Relaxed crystal structures

Ba3Ga3NbSi2O14 (P321), relaxed in PBEsol:
{"group": "P321", "cell": {"a": 8.506, "c": 5.177}, "sites": [["Ba", "3e", 0.4293, 0, 0], ["Ga", "3f", 0.7447, 0, 0.5], ["Nb", "1a", 0, 0, 0], ["Si", "2d", "1/3", "2/3", 0.522], ["O", "2d", "1/3", "2/3", 0.2125], ["O", "6g", 0.1045, 0.2176, 0.2265], ["O", "6g", 0.1746, 0.7006, 0.6514]]}

Ba3Ga2Ge4O14 (P321), relaxed in r2SCAN:
{"group": "P321", "cell": {"a": 8.617, "c": 5.009}, "sites": [["Ba", "3e", 0.4278, 0, 0], ["Ge", "3f", 0.7559, 0, 0.5], ["Ge", "1a", 0, 0, 0], ["Ga", "2d", "1/3", "2/3", 0.4985], ["O", "2d", "1/3", "2/3", 0.1463], ["O", "6g", 0.0975, 0.2042, 0.2294], ["O", "6g", 0.1648, 0.7176, 0.6469]]}

La3MgGa3Si2O14 (P321), relaxed in PBEsol:
{"group": "P321", "cell": {"a": 8.139, "c": 5.102}, "sites": [["La", "3e", 0.4102, 0, 0], ["Ga", "3f", 0.7632, 0, 0.5], ["Mg", "1a", 0, 0, 0], ["Si", "2d", "1/3", "2/3", 0.5412], ["O", "2d", "1/3", "2/3", 0.2237], ["O", "6g", 0.0842, 0.2332, 0.2423], ["O", "6g", 0.158, 0.6824, 0.6793]]}

La3Be2Ga3WO14 (P321), relaxed in PBEsol:
{"group": "P321", "cell": {"a": 8.088, "c": 4.963}, "sites": [["La", "3e", 0.4395, 0, 0], ["Ga", "3f", 0.7327, 0, 0.5], ["W", "1a", 0, 0, 0], ["Be", "2d", "1/3", "2/3", 0.5476], ["O", "2d", "1/3", "2/3", 0.2249], ["O", "6g", 0.087, 0.219, 0.2273], ["O", "6g", 0.1697, 0.7026, 0.6999]]}

Ba3Ga3Si2AsO14 (P321), relaxed in PBEsol:
{"group": "P321", "cell": {"a": 8.413, "c": 5.068}, "sites": [["Ba", "3e", 0.4336, 0, 0], ["Ga", "3f", 0.7601, 0, 0.5], ["As", "1a", 0, 0, 0], ["Si", "2d", "1/3", "2/3", 0.5133], ["O", "2d", "1/3", "2/3", 0.1974], ["O", "6g", 0.0929, 0.2065, 0.2131], ["O", "6g", 0.1796, 0.7125, 0.6399]]}

Sr3Ga3Si2AsO14 (P321), relaxed in PBEsol:
{"group": "P321", "cell": {"a": 8.2, "c": 4.987}, "sites": [["Sr", "3e", 0.4298, 0, 0], ["Ga", "3f", 0.7595, 0, 0.5], ["As", "1a", 0, 0, 0], ["Si", "2d", "1/3", "2/3", 0.53], ["O", "2d", "1/3", "2/3", 0.2083], ["O", "6g", 0.0857, 0.2104, 0.2167], ["O", "6g", 0.1697, 0.7016, 0.6653]]}

Ba3Ga3Si2AsO14 (P321), relaxed in r2SCAN:
{"group": "P321", "cell": {"a": 8.443, "c": 5.072}, "sites": [["Ba", "3e", 0.433, 0, 0], ["Ga", "3f", 0.7592, 0, 0.5], ["As", "1a", 0, 0, 0], ["Si", "2d", "1/3", "2/3", 0.5106], ["O", "2d", "1/3", "2/3", 0.1965], ["O", "6g", 0.0951, 0.2049, 0.2125], ["O", "6g", 0.1808, 0.7131, 0.6337]]}

Ba3Ga3VSi2O14 (P321), relaxed in r2SCAN:
{"group": "P321", "cell": {"a": 8.474, "c": 5.109}, "sites": [["Ba", "3e", 0.4262, 0, 0], ["Ga", "3f", 0.7521, 0, 0.5], ["V", "1a", 0, 0, 0], ["Si", "2d", "1/3", "2/3", 0.5162], ["O", "2d", "1/3", "2/3", 0.2043], ["O", "6g", 0.1003, 0.207, 0.2178], ["O", "6g", 0.1782, 0.7075, 0.6412]]}

Ra3Ga3NbSi2O14 (P1), relaxed in r2SCAN:
{"group": "P1", "cell": {"a": 8.754, "b": 8.71, "c": 5.181, "alpha": 89.81, "beta": 90.31, "gamma": 120.03}, "sites": [["Ra", "1a", 0.431, 0, 0], ["Ra", "1a", 0.0095, 0.4424, 0.0256], ["Ra", "1a", 0.5794, 0.588, 0.0089], ["Ga", "1a", 0.753, 0.0175, 0.5173], ["Ga", "1a", 1.0009, 0.7463, 0.5007], ["Si", "1a", 0.2779, 0.2667, 0.5058], ["Nb", "1a", 0.0063, 0.0087, -0.002], ["Ga", "1a", 0.3413, 0.6718, 0.5081], ["Si", "1a", 0.6691, 0.3418, 0.5053], ["O", "1a", 0.3432, 0.675, 0.1648], ["O", "1a", 0.6736, 0.3448, 0.8116], ["O", "1a", 0.1547, 0.2193, 0.2474], ["O", "1a", 0.8095, 0.9344, 0.2266], ["O", "1a", 0.0938, 0.8774, 0.2067], ["O", "1a", 0.2207, 0.1235, 0.7407], ["O", "1a", 0.9023, 0.8109, 0.7614], ["O", "1a", 0.9118, 0.1295, 0.779], ["O", "1a", 0.1609, 0.6958, 0.6494], ["O", "1a", 0.3118, 0.4535, 0.6281], ["O", "1a", 0.5504, 0.8396, 0.6588], ["O", "1a", 0.7049, 0.1902, 0.3791], ["O", "1a", 0.4704, 0.2955, 0.3944], ["O", "1a", 0.8089, 0.5328, 0.374]]}

Ra3Ga3NbSi2O14 (C2), relaxed in r2SCAN:
{"group": "C2", "cell": {"a": 15.071, "b": 8.276, "c": 5.417, "beta": 88.32}, "sites": [["Ra", "2a", 0, 0.422, 0], ["Ra", "4c", 0.2159, 0.776, 0.0077], ["Nb", "2b", 0, 0.7781, 0.5], ["Ga", "4c", 0.3726, 0.6026, 0.4533], ["Ga", "2a", 0, -0.0136, 0], ["Si", "4c", 0.3355, -0.0188, 0.5061], ["O", "4c", 0.3304, -0.0121, 0.2128], ["O", "4c", 0.0819, -0.0482, 0.3343], ["O", "4c", 0.9431, 0.8096, 0.1941], ["O", "4c", 0.9248, 0.1401, 0.1544], ["O", "4c", 0.3578, 0.8009, 0.6169], ["O", "4c", 0.2416, 0.0369, 0.6408], ["O", "4c", 0.4128, 0.1033, 0.6112]]}

Ra3Ga3NbSi2O14 (P1), relaxed in r2SCAN:
{"group": "P1", "cell": {"a": 8.259, "b": 8.618, "c": 5.45, "alpha": 87.99, "beta": 90.51, "gamma": 118.88}, "sites": [["Ra", "1a", 0.422, 0, 0], ["Ra", "1a", 0.9895, 0.4315, 0.003], ["Ra", "1a", 0.5635, 0.5721, 0.991], ["Nb", "1a", 0.772, 0.9905, 0.5027], ["Ga", "1a", 0.9707, 0.7395, 0.4442], ["Ga", "1a", 0.2289, 0.2546, 0.5486], ["Ga", "1a", 0.9956, 0.0199, 0.0232], ["Si", "1a", 0.3126, 0.6684, 0.5054], ["Si", "1a", 0.6434, 0.3261, 0.4916], ["O", "1a", 0.3163, 0.6603, 0.214], ["O", "1a", 0.6576, 0.3416, 0.783], ["O", "1a", 0.0354, 0.1632, 0.3293], ["O", "1a", 0.8554, 0.824, 0.6435], ["O", "1a", 0.7475, 0.8972, 0.1856], ["O", "1a", 0.8759, 0.1167, 0.7959], ["O", "1a", 0.0583, 0.85, 0.149], ["O", "1a", 0.2188, 0.1523, 0.8474], ["O", "1a", 0.1542, 0.7128, 0.6126], ["O", "1a", 0.4403, 0.2846, 0.3825], ["O", "1a", 0.2752, 0.4814, 0.641], ["O", "1a", 0.7942, 0.5113, 0.3505], ["O", "1a", 0.5114, 0.8228, 0.6148], ["O", "1a", 0.6846, 0.1695, 0.3934]]}
